Relaxed surfaces of Ta3Ge (P42/n)

Miller indices refer to the conventional cell with roughly a = 10.3 Å, c = 5.3 Å. A slab's termination, or an adsorbate's site, needn't be the most stable one. Unless it was free, the lattice is the bulk crystal's, which may come from another functional.

A (110) slab (16 Ge and 48 Ta atoms), relaxed in RPBE:
64
Lattice="5.3008 0 0 0 14.6587 0 0 0 28.0979" pbc="T T F"
Ge 0.298 5.589 7.616
Ge 5.003 12.918 7.616
Ta 4.141 3.41 7.819
Ta 1.16 10.74 7.819
Ta 2.905 5.947 7.892
Ta 2.396 13.276 7.892
Ta 0.07 0.858 8.232
Ge 2.693 1.245 8.199
Ta 5.231 8.187 8.232
Ge 2.608 8.574 8.199
Ta 1.488 3.547 9.02
Ta 3.813 10.877 9.02
Ta 4.236 5.013 10.246
Ta 1.465 6.555 10.15
Ta 1.065 12.342 10.246
Ta 3.836 13.884 10.15
Ta 4.089 2.259 10.486
Ta 1.212 9.588 10.486
Ta 1.393 0.744 10.61
Ta 3.908 8.074 10.61
Ta 1.504 3.773 11.774
Ta 3.797 11.102 11.774
Ge 2.86 6.05 12.316
Ge 2.441 13.379 12.316
Ge 0.16 1.715 12.786
Ta 0.19 6.388 12.795
Ge 5.14 9.044 12.786
Ta 5.111 13.718 12.795
Ta 2.798 1.231 13.106
Ta 2.503 8.561 13.106
Ta 4.056 3.859 13.31
Ta 1.245 11.188 13.31
Ta 1.245 3.471 14.788
Ta 4.056 10.8 14.788
Ta 2.503 6.098 14.992
Ta 2.798 13.427 14.992
Ta 5.111 0.941 15.303
Ge 5.14 5.614 15.312
Ta 0.19 8.271 15.303
Ge 0.16 12.944 15.312
Ge 2.441 1.279 15.782
Ge 2.86 8.609 15.782
Ta 3.797 3.556 16.324
Ta 1.504 10.886 16.324
Ta 3.908 6.585 17.488
Ta 1.393 13.915 17.488
Ta 1.212 5.071 17.612
Ta 4.089 12.4 17.612
Ta 3.836 0.774 17.948
Ta 1.065 2.317 17.852
Ta 1.465 8.104 17.948
Ta 4.236 9.646 17.852
Ta 3.813 3.782 19.078
Ta 1.488 11.111 19.078
Ge 2.608 6.084 19.899
Ta 5.231 6.472 19.866
Ge 2.693 13.414 19.899
Ta 0.07 13.801 19.866
Ta 2.396 1.383 20.206
Ta 2.905 8.712 20.206
Ta 1.16 3.919 20.279
Ta 4.141 11.248 20.279
Ge 5.003 1.74 20.482
Ge 0.298 9.07 20.482

A (110) slab with H added as an adsorbate (32 Ge, 1 H and 96 Ta atoms), relaxed in RPBE with the first 64 atoms held:
129
Lattice="10.6017 0 0 0 14.6587 0 0 0 28.0979" pbc="T T F"
Ge 0.298 5.589 6.366
Ge 5.599 5.589 6.366
Ge 5.003 12.918 6.366
Ge 10.304 12.918 6.366
Ta 4.141 3.41 6.569
Ta 9.442 3.41 6.569
Ta 2.905 5.947 6.642
Ta 8.206 5.947 6.642
Ta 1.16 10.74 6.569
Ta 6.461 10.74 6.569
Ta 2.396 13.276 6.642
Ta 7.697 13.276 6.642
Ge 2.693 1.245 6.949
Ge 7.994 1.245 6.949
Ge 2.608 8.574 6.949
Ge 7.909 8.574 6.949
Ta 0.07 0.858 6.982
Ta 5.371 0.858 6.982
Ta 5.231 8.187 6.982
Ta 10.532 8.187 6.982
Ta 1.488 3.547 7.77
Ta 6.789 3.547 7.77
Ta 3.813 10.877 7.77
Ta 9.113 10.877 7.77
Ta 1.465 6.555 8.9
Ta 6.765 6.555 8.9
Ta 3.836 13.884 8.9
Ta 9.137 13.884 8.9
Ta 4.236 5.013 8.996
Ta 9.537 5.013 8.996
Ta 1.065 12.342 8.996
Ta 6.366 12.342 8.996
Ta 4.089 2.259 9.236
Ta 9.39 2.259 9.236
Ta 1.212 9.588 9.236
Ta 6.513 9.588 9.236
Ta 1.393 0.744 9.36
Ta 6.694 0.744 9.36
Ta 3.908 8.074 9.36
Ta 9.209 8.074 9.36
Ta 1.504 3.773 10.524
Ta 6.805 3.773 10.524
Ta 3.797 11.102 10.524
Ta 9.097 11.102 10.524
Ge 2.86 6.05 11.066
Ge 8.16 6.05 11.066
Ge 2.441 13.379 11.066
Ge 7.742 13.379 11.066
Ge 0.16 1.715 11.536
Ge 5.461 1.715 11.536
Ta 0.19 6.388 11.545
Ta 5.49 6.388 11.545
Ge 5.14 9.044 11.536
Ge 10.441 9.044 11.536
Ta 5.111 13.718 11.545
Ta 10.412 13.718 11.545
Ta 2.798 1.231 11.856
Ta 8.098 1.231 11.856
Ta 2.503 8.561 11.856
Ta 7.804 8.561 11.856
Ta 4.056 3.859 12.06
Ta 9.357 3.859 12.06
Ta 1.245 11.188 12.06
Ta 6.546 11.188 12.06
Ta 1.24 3.471 13.54
Ta 6.541 3.473 13.535
Ta 4.059 10.799 13.535
Ta 9.361 10.802 13.538
Ta 2.499 6.097 13.742
Ta 7.799 6.099 13.742
Ta 2.8 13.433 13.749
Ta 8.102 13.428 13.742
Ta 5.103 0.936 14.05
Ta 10.405 0.938 14.057
Ge 5.136 5.617 14.062
Ge 10.437 5.617 14.064
Ta 0.188 8.274 14.053
Ta 5.492 8.271 14.053
Ge 0.165 12.949 14.062
Ge 5.463 12.942 14.06
Ge 2.434 1.28 14.534
Ge 7.735 1.281 14.528
Ge 2.861 8.609 14.531
Ge 8.159 8.611 14.529
Ta 3.792 3.558 15.073
Ta 9.09 3.557 15.072
Ta 1.505 10.888 15.062
Ta 6.816 10.89 15.08
Ta 3.903 6.585 16.239
Ta 9.202 6.588 16.24
Ta 6.696 13.916 16.228
Ta 1.39 13.923 16.251
Ta 1.203 5.071 16.365
Ta 6.504 5.071 16.362
Ta 4.083 12.409 16.36
Ta 9.414 12.411 16.371
Ta 1.049 2.306 16.607
Ta 6.357 2.316 16.599
Ta 4.242 9.65 16.602
Ta 9.526 9.648 16.598
Ta 3.832 0.77 16.695
Ta 9.129 0.78 16.695
Ta 1.46 8.106 16.695
Ta 6.762 8.1 16.697
Ta 3.803 3.781 17.826
Ta 9.1 3.776 17.823
Ta 1.52 11.095 17.793
Ta 6.815 11.094 17.834
Ge 7.904 6.077 18.65
Ta 5.222 6.467 18.621
Ta 10.527 6.471 18.61
Ge 2.692 13.407 18.638
Ge 7.99 13.429 18.603
Ta 5.369 13.801 18.605
Ge 2.602 6.084 18.651
Ta 0.074 13.827 18.749
Ta 2.902 8.715 18.944
Ta 2.376 1.381 18.954
Ta 7.687 1.382 18.952
Ta 1.154 3.918 19.03
Ta 6.451 3.919 19.032
Ta 8.197 8.7 18.96
Ta 4.151 11.251 19.031
Ta 9.473 11.297 19.044
Ge 4.992 1.738 19.226
Ge 10.285 1.757 19.247
Ge 0.281 9.078 19.199
Ge 5.594 9.063 19.231
H 10.354 12.61 20.207

A (110) slab with H added as an adsorbate (32 Ge, 1 H and 96 Ta atoms), relaxed in RPBE with the first 64 atoms held:
129
Lattice="10.6017 0 0 0 14.6587 0 0 0 28.0979" pbc="T T F"
Ge 0.298 5.589 6.366
Ge 5.599 5.589 6.366
Ge 5.003 12.918 6.366
Ge 10.304 12.918 6.366
Ta 4.141 3.41 6.569
Ta 9.442 3.41 6.569
Ta 2.905 5.947 6.642
Ta 8.206 5.947 6.642
Ta 1.16 10.74 6.569
Ta 6.461 10.74 6.569
Ta 2.396 13.276 6.642
Ta 7.697 13.276 6.642
Ge 2.693 1.245 6.949
Ge 7.994 1.245 6.949
Ge 2.608 8.574 6.949
Ge 7.909 8.574 6.949
Ta 0.07 0.858 6.982
Ta 5.371 0.858 6.982
Ta 5.231 8.187 6.982
Ta 10.532 8.187 6.982
Ta 1.488 3.547 7.77
Ta 6.789 3.547 7.77
Ta 3.813 10.877 7.77
Ta 9.113 10.877 7.77
Ta 1.465 6.555 8.9
Ta 6.765 6.555 8.9
Ta 3.836 13.884 8.9
Ta 9.137 13.884 8.9
Ta 4.236 5.013 8.996
Ta 9.537 5.013 8.996
Ta 1.065 12.342 8.996
Ta 6.366 12.342 8.996
Ta 4.089 2.259 9.236
Ta 9.39 2.259 9.236
Ta 1.212 9.588 9.236
Ta 6.513 9.588 9.236
Ta 1.393 0.744 9.36
Ta 6.694 0.744 9.36
Ta 3.908 8.074 9.36
Ta 9.209 8.074 9.36
Ta 1.504 3.773 10.524
Ta 6.805 3.773 10.524
Ta 3.797 11.102 10.524
Ta 9.097 11.102 10.524
Ge 2.86 6.05 11.066
Ge 8.16 6.05 11.066
Ge 2.441 13.379 11.066
Ge 7.742 13.379 11.066
Ge 0.16 1.715 11.536
Ge 5.461 1.715 11.536
Ta 0.19 6.388 11.545
Ta 5.49 6.388 11.545
Ge 5.14 9.044 11.536
Ge 10.441 9.044 11.536
Ta 5.111 13.718 11.545
Ta 10.412 13.718 11.545
Ta 2.798 1.231 11.856
Ta 8.098 1.231 11.856
Ta 2.503 8.561 11.856
Ta 7.804 8.561 11.856
Ta 4.056 3.859 12.06
Ta 9.357 3.859 12.06
Ta 1.245 11.188 12.06
Ta 6.546 11.188 12.06
Ta 1.243 3.47 13.538
Ta 6.543 3.472 13.536
Ta 4.054 10.8 13.537
Ta 9.358 10.799 13.539
Ta 2.501 6.099 13.742
Ta 7.801 6.098 13.739
Ta 2.797 13.423 13.744
Ta 8.101 13.425 13.745
Ta 5.111 0.937 14.052
Ta 10.413 0.938 14.051
Ge 5.137 5.616 14.061
Ge 10.44 5.618 14.061
Ta 0.186 8.275 14.057
Ta 5.484 8.27 14.054
Ge 0.163 12.942 14.064
Ge 5.463 12.943 14.061
Ge 2.441 1.277 14.53
Ge 7.742 1.28 14.529
Ge 2.853 8.613 14.53
Ge 8.155 8.609 14.529
Ta 3.794 3.556 15.071
Ta 9.096 3.557 15.068
Ta 1.502 10.891 15.095
Ta 6.808 10.888 15.075
Ta 3.9 6.584 16.235
Ta 9.202 6.583 16.234
Ta 1.393 13.919 16.247
Ta 6.699 13.914 16.239
Ta 1.207 5.071 16.36
Ta 6.505 5.069 16.36
Ta 4.093 12.4 16.359
Ta 9.397 12.399 16.363
Ta 1.061 2.312 16.602
Ta 6.366 2.315 16.602
Ta 4.222 9.649 16.604
Ta 9.521 9.648 16.604
Ta 3.842 0.777 16.692
Ta 9.136 0.771 16.696
Ta 1.458 8.12 16.701
Ta 6.752 8.098 16.686
Ta 3.809 3.779 17.823
Ta 9.106 3.777 17.816
Ta 6.768 11.11 17.837
Ta 1.507 11.104 17.878
Ge 2.61 6.084 18.646
Ge 7.913 6.069 18.644
Ta 5.231 6.464 18.612
Ta 10.534 6.456 18.602
Ge 2.737 13.443 18.612
Ta 5.393 13.803 18.62
Ge 8.013 13.417 18.654
Ta 0.1 13.849 18.651
Ta 2.393 1.395 18.952
Ta 7.7 1.382 18.955
Ta 1.165 3.921 19.028
Ta 6.46 3.917 19.031
Ta 2.884 8.716 18.96
Ta 8.165 8.681 18.956
Ta 9.396 11.214 18.996
Ta 4.147 11.253 19.04
Ge 5.006 1.742 19.228
Ge 10.301 1.762 19.233
Ge 0.26 9.048 19.226
Ge 5.575 9.058 19.229
H 0.489 12.107 19.433

A (110) slab with H added as an adsorbate (32 Ge, 1 H and 96 Ta atoms), relaxed in RPBE with the first 64 atoms held:
129
Lattice="10.6017 0 0 0 14.6587 0 0 0 28.0979" pbc="T T F"
Ge 0.298 5.589 6.366
Ge 5.599 5.589 6.366
Ge 5.003 12.918 6.366
Ge 10.304 12.918 6.366
Ta 4.141 3.41 6.569
Ta 9.442 3.41 6.569
Ta 2.905 5.947 6.642
Ta 8.206 5.947 6.642
Ta 1.16 10.74 6.569
Ta 6.461 10.74 6.569
Ta 2.396 13.276 6.642
Ta 7.697 13.276 6.642
Ge 2.693 1.245 6.949
Ge 7.994 1.245 6.949
Ge 2.608 8.574 6.949
Ge 7.909 8.574 6.949
Ta 0.07 0.858 6.982
Ta 5.371 0.858 6.982
Ta 5.231 8.187 6.982
Ta 10.532 8.187 6.982
Ta 1.488 3.547 7.77
Ta 6.789 3.547 7.77
Ta 3.813 10.877 7.77
Ta 9.113 10.877 7.77
Ta 1.465 6.555 8.9
Ta 6.765 6.555 8.9
Ta 3.836 13.884 8.9
Ta 9.137 13.884 8.9
Ta 4.236 5.013 8.996
Ta 9.537 5.013 8.996
Ta 1.065 12.342 8.996
Ta 6.366 12.342 8.996
Ta 4.089 2.259 9.236
Ta 9.39 2.259 9.236
Ta 1.212 9.588 9.236
Ta 6.513 9.588 9.236
Ta 1.393 0.744 9.36
Ta 6.694 0.744 9.36
Ta 3.908 8.074 9.36
Ta 9.209 8.074 9.36
Ta 1.504 3.773 10.524
Ta 6.805 3.773 10.524
Ta 3.797 11.102 10.524
Ta 9.097 11.102 10.524
Ge 2.86 6.05 11.066
Ge 8.16 6.05 11.066
Ge 2.441 13.379 11.066
Ge 7.742 13.379 11.066
Ge 0.16 1.715 11.536
Ge 5.461 1.715 11.536
Ta 0.19 6.388 11.545
Ta 5.49 6.388 11.545
Ge 5.14 9.044 11.536
Ge 10.441 9.044 11.536
Ta 5.111 13.718 11.545
Ta 10.412 13.718 11.545
Ta 2.798 1.231 11.856
Ta 8.098 1.231 11.856
Ta 2.503 8.561 11.856
Ta 7.804 8.561 11.856
Ta 4.056 3.859 12.06
Ta 9.357 3.859 12.06
Ta 1.245 11.188 12.06
Ta 6.546 11.188 12.06
Ta 1.244 3.472 13.537
Ta 6.547 3.47 13.537
Ta 4.056 10.804 13.536
Ta 9.357 10.8 13.539
Ta 2.502 6.101 13.745
Ta 7.803 6.098 13.742
Ta 2.799 13.429 13.74
Ta 8.101 13.428 13.741
Ta 5.111 0.941 14.052
Ta 10.413 0.941 14.055
Ge 5.14 5.612 14.059
Ge 10.44 5.614 14.064
Ta 0.19 8.27 14.055
Ta 5.492 8.263 14.057
Ge 0.163 12.946 14.061
Ge 5.464 12.946 14.061
Ge 2.441 1.28 14.533
Ge 7.743 1.279 14.532
Ge 2.862 8.614 14.529
Ge 8.159 8.608 14.533
Ta 3.796 3.557 15.073
Ta 9.096 3.557 15.077
Ta 1.502 10.89 15.076
Ta 6.813 10.891 15.068
Ta 3.904 6.577 16.233
Ta 9.203 6.59 16.239
Ta 1.396 13.917 16.241
Ta 6.696 13.914 16.238
Ta 1.207 5.073 16.365
Ta 6.514 5.075 16.36
Ta 4.088 12.402 16.356
Ta 9.408 12.397 16.364
Ta 1.065 2.318 16.604
Ta 6.369 2.316 16.602
Ta 4.243 9.645 16.603
Ta 9.523 9.644 16.609
Ta 3.84 0.774 16.698
Ta 9.142 0.769 16.695
Ta 1.462 8.102 16.688
Ta 6.758 8.111 16.699
Ta 3.812 3.777 17.828
Ta 9.109 3.782 17.833
Ta 1.482 11.129 17.834
Ta 6.758 11.11 17.794
Ge 2.612 6.082 18.647
Ta 5.241 6.488 18.608
Ta 10.528 6.47 18.615
Ge 2.699 13.418 18.649
Ge 8.004 13.395 18.624
Ta 0.074 13.793 18.625
Ta 5.375 13.8 18.614
Ge 7.907 6.089 18.651
Ta 2.927 8.705 18.943
Ta 2.404 1.385 18.952
Ta 7.702 1.366 18.952
Ta 1.16 3.918 19.027
Ta 6.462 3.919 19.024
Ta 8.233 8.712 19.048
Ta 4.136 11.24 19.029
Ta 9.404 11.203 19.07
Ge 5.011 1.739 19.231
Ge 10.305 1.736 19.227
Ge 0.335 9.064 19.185
Ge 5.606 9.08 19.245
H 8.441 10.093 20.388

A (110) slab with OH added as an adsorbate (32 Ge, 1 H, 1 O and 96 Ta atoms), relaxed in RPBE with the first 64 atoms held:
130
Lattice="10.6017 0 0 0 14.6587 0 0 0 28.0979" pbc="T T F"
Ge 0.298 5.589 6.366
Ge 5.599 5.589 6.366
Ge 5.003 12.918 6.366
Ge 10.304 12.918 6.366
Ta 4.141 3.41 6.569
Ta 9.442 3.41 6.569
Ta 2.905 5.947 6.642
Ta 8.206 5.947 6.642
Ta 1.16 10.74 6.569
Ta 6.461 10.74 6.569
Ta 2.396 13.276 6.642
Ta 7.697 13.276 6.642
Ge 2.693 1.245 6.949
Ge 7.994 1.245 6.949
Ge 2.608 8.574 6.949
Ge 7.909 8.574 6.949
Ta 0.07 0.858 6.982
Ta 5.371 0.858 6.982
Ta 5.231 8.187 6.982
Ta 10.532 8.187 6.982
Ta 1.488 3.547 7.77
Ta 6.789 3.547 7.77
Ta 3.813 10.877 7.77
Ta 9.113 10.877 7.77
Ta 1.465 6.555 8.9
Ta 6.765 6.555 8.9
Ta 3.836 13.884 8.9
Ta 9.137 13.884 8.9
Ta 4.236 5.013 8.996
Ta 9.537 5.013 8.996
Ta 1.065 12.342 8.996
Ta 6.366 12.342 8.996
Ta 4.089 2.259 9.236
Ta 9.39 2.259 9.236
Ta 1.212 9.588 9.236
Ta 6.513 9.588 9.236
Ta 1.393 0.744 9.36
Ta 6.694 0.744 9.36
Ta 3.908 8.074 9.36
Ta 9.209 8.074 9.36
Ta 1.504 3.773 10.524
Ta 6.805 3.773 10.524
Ta 3.797 11.102 10.524
Ta 9.097 11.102 10.524
Ge 2.86 6.05 11.066
Ge 8.16 6.05 11.066
Ge 2.441 13.379 11.066
Ge 7.742 13.379 11.066
Ge 0.16 1.715 11.536
Ge 5.461 1.715 11.536
Ta 0.19 6.388 11.545
Ta 5.49 6.388 11.545
Ge 5.14 9.044 11.536
Ge 10.441 9.044 11.536
Ta 5.111 13.718 11.545
Ta 10.412 13.718 11.545
Ta 2.798 1.231 11.856
Ta 8.098 1.231 11.856
Ta 2.503 8.561 11.856
Ta 7.804 8.561 11.856
Ta 4.056 3.859 12.06
Ta 9.357 3.859 12.06
Ta 1.245 11.188 12.06
Ta 6.546 11.188 12.06
Ta 1.24 3.471 13.54
Ta 6.542 3.473 13.534
Ta 4.058 10.8 13.533
Ta 9.361 10.804 13.539
Ta 2.499 6.096 13.741
Ta 7.8 6.1 13.743
Ta 8.103 13.429 13.741
Ta 2.801 13.433 13.75
Ta 5.102 0.936 14.05
Ta 10.405 0.94 14.057
Ge 5.137 5.617 14.062
Ge 10.437 5.616 14.064
Ta 0.189 8.271 14.052
Ta 5.495 8.272 14.053
Ge 5.464 12.941 14.061
Ge 0.166 12.952 14.062
Ge 2.433 1.278 14.536
Ge 7.735 1.281 14.529
Ge 2.862 8.607 14.529
Ge 8.161 8.612 14.53
Ta 3.793 3.557 15.072
Ta 9.09 3.557 15.073
Ta 1.504 10.888 15.057
Ta 6.822 10.891 15.081
Ta 3.905 6.586 16.238
Ta 9.202 6.589 16.24
Ta 6.698 13.912 16.231
Ta 1.384 13.923 16.263
Ta 1.206 5.073 16.365
Ta 6.505 5.071 16.362
Ta 4.083 12.408 16.364
Ta 9.419 12.408 16.364
Ta 1.049 2.308 16.607
Ta 6.357 2.316 16.599
Ta 4.246 9.65 16.595
Ta 9.521 9.65 16.603
Ta 3.833 0.766 16.695
Ta 9.135 0.776 16.693
Ta 1.458 8.106 16.69
Ta 6.764 8.102 16.699
Ta 3.804 3.781 17.825
Ta 9.097 3.78 17.823
Ta 1.503 11.095 17.766
Ta 6.831 11.089 17.84
Ge 2.606 6.088 18.649
Ta 5.225 6.466 18.62
Ta 10.528 6.469 18.607
Ge 2.692 13.402 18.642
Ge 8.006 13.433 18.576
Ta 5.377 13.791 18.608
Ge 7.905 6.077 18.653
Ta 0.079 13.857 18.778
Ta 7.685 1.38 18.946
Ta 2.898 8.72 18.94
Ta 2.374 1.381 18.951
Ta 1.159 3.924 19.026
Ta 6.45 3.918 19.031
Ta 8.194 8.7 18.973
Ta 4.145 11.244 19.021
Ta 9.465 11.282 19.098
Ge 4.992 1.732 19.221
Ge 10.281 1.773 19.246
Ge 0.278 9.073 19.194
Ge 5.59 9.063 19.229
O 10.345 12.581 20.556
H 0.577 12.235 20.92

A (110) slab with OH added as an adsorbate (32 Ge, 1 H, 1 O and 96 Ta atoms), relaxed in RPBE with the first 64 atoms held:
130
Lattice="10.6017 0 0 0 14.6587 0 0 0 28.0979" pbc="T T F"
Ge 0.298 5.589 6.366
Ge 5.599 5.589 6.366
Ge 5.003 12.918 6.366
Ge 10.304 12.918 6.366
Ta 4.141 3.41 6.569
Ta 9.442 3.41 6.569
Ta 2.905 5.947 6.642
Ta 8.206 5.947 6.642
Ta 1.16 10.74 6.569
Ta 6.461 10.74 6.569
Ta 2.396 13.276 6.642
Ta 7.697 13.276 6.642
Ge 2.693 1.245 6.949
Ge 7.994 1.245 6.949
Ge 2.608 8.574 6.949
Ge 7.909 8.574 6.949
Ta 0.07 0.858 6.982
Ta 5.371 0.858 6.982
Ta 5.231 8.187 6.982
Ta 10.532 8.187 6.982
Ta 1.488 3.547 7.77
Ta 6.789 3.547 7.77
Ta 3.813 10.877 7.77
Ta 9.113 10.877 7.77
Ta 1.465 6.555 8.9
Ta 6.765 6.555 8.9
Ta 3.836 13.884 8.9
Ta 9.137 13.884 8.9
Ta 4.236 5.013 8.996
Ta 9.537 5.013 8.996
Ta 1.065 12.342 8.996
Ta 6.366 12.342 8.996
Ta 4.089 2.259 9.236
Ta 9.39 2.259 9.236
Ta 1.212 9.588 9.236
Ta 6.513 9.588 9.236
Ta 1.393 0.744 9.36
Ta 6.694 0.744 9.36
Ta 3.908 8.074 9.36
Ta 9.209 8.074 9.36
Ta 1.504 3.773 10.524
Ta 6.805 3.773 10.524
Ta 3.797 11.102 10.524
Ta 9.097 11.102 10.524
Ge 2.86 6.05 11.066
Ge 8.16 6.05 11.066
Ge 2.441 13.379 11.066
Ge 7.742 13.379 11.066
Ge 0.16 1.715 11.536
Ge 5.461 1.715 11.536
Ta 0.19 6.388 11.545
Ta 5.49 6.388 11.545
Ge 5.14 9.044 11.536
Ge 10.441 9.044 11.536
Ta 5.111 13.718 11.545
Ta 10.412 13.718 11.545
Ta 2.798 1.231 11.856
Ta 8.098 1.231 11.856
Ta 2.503 8.561 11.856
Ta 7.804 8.561 11.856
Ta 4.056 3.859 12.06
Ta 9.357 3.859 12.06
Ta 1.245 11.188 12.06
Ta 6.546 11.188 12.06
Ta 1.243 3.469 13.537
Ta 6.544 3.47 13.538
Ta 4.058 10.799 13.549
Ta 9.36 10.799 13.535
Ta 2.502 6.094 13.742
Ta 7.802 6.098 13.743
Ta 2.805 13.426 13.736
Ta 8.102 13.424 13.74
Ta 10.408 0.94 14.048
Ta 5.111 0.941 14.056
Ge 5.138 5.613 14.063
Ge 10.439 5.615 14.064
Ta 0.193 8.268 14.053
Ta 5.494 8.268 14.052
Ge 0.166 12.942 14.06
Ge 5.466 12.947 14.057
Ge 2.437 1.276 14.53
Ge 7.741 1.277 14.532
Ge 2.86 8.606 14.531
Ge 8.163 8.609 14.531
Ta 3.792 3.555 15.076
Ta 9.095 3.556 15.075
Ta 1.514 10.885 15.083
Ta 6.8 10.888 15.073
Ta 3.899 6.588 16.235
Ta 9.204 6.582 16.241
Ta 1.398 13.907 16.236
Ta 6.699 13.907 16.236
Ta 1.205 5.065 16.362
Ta 6.507 5.072 16.363
Ta 4.115 12.39 16.351
Ta 9.392 12.4 16.356
Ta 1.063 2.313 16.602
Ta 6.364 2.315 16.604
Ta 4.214 9.634 16.613
Ta 9.542 9.649 16.596
Ta 3.842 0.767 16.685
Ta 9.138 0.772 16.698
Ta 1.454 8.101 16.7
Ta 6.758 8.112 16.691
Ta 3.809 3.776 17.83
Ta 9.11 3.78 17.829
Ta 1.518 11.089 17.835
Ta 6.763 11.128 17.821
Ge 2.598 6.076 18.647
Ta 5.217 6.472 18.611
Ta 10.52 6.464 18.623
Ge 2.71 13.392 18.593
Ge 7.997 13.413 18.632
Ta 0.08 13.789 18.613
Ta 5.365 13.782 18.615
Ge 7.897 6.084 18.65
Ta 2.395 1.354 18.943
Ta 8.206 8.716 18.944
Ta 7.694 1.376 18.952
Ta 1.159 3.912 19.032
Ta 6.452 3.914 19.026
Ta 2.901 8.71 18.954
Ta 9.438 11.24 19.012
Ge 5.001 1.726 19.221
Ge 10.305 1.732 19.226
Ge 0.289 9.062 19.224
Ge 5.585 9.076 19.153
Ta 4.114 11.274 19.373
O 4.026 11.462 21.289
H 3.419 11.376 22.034
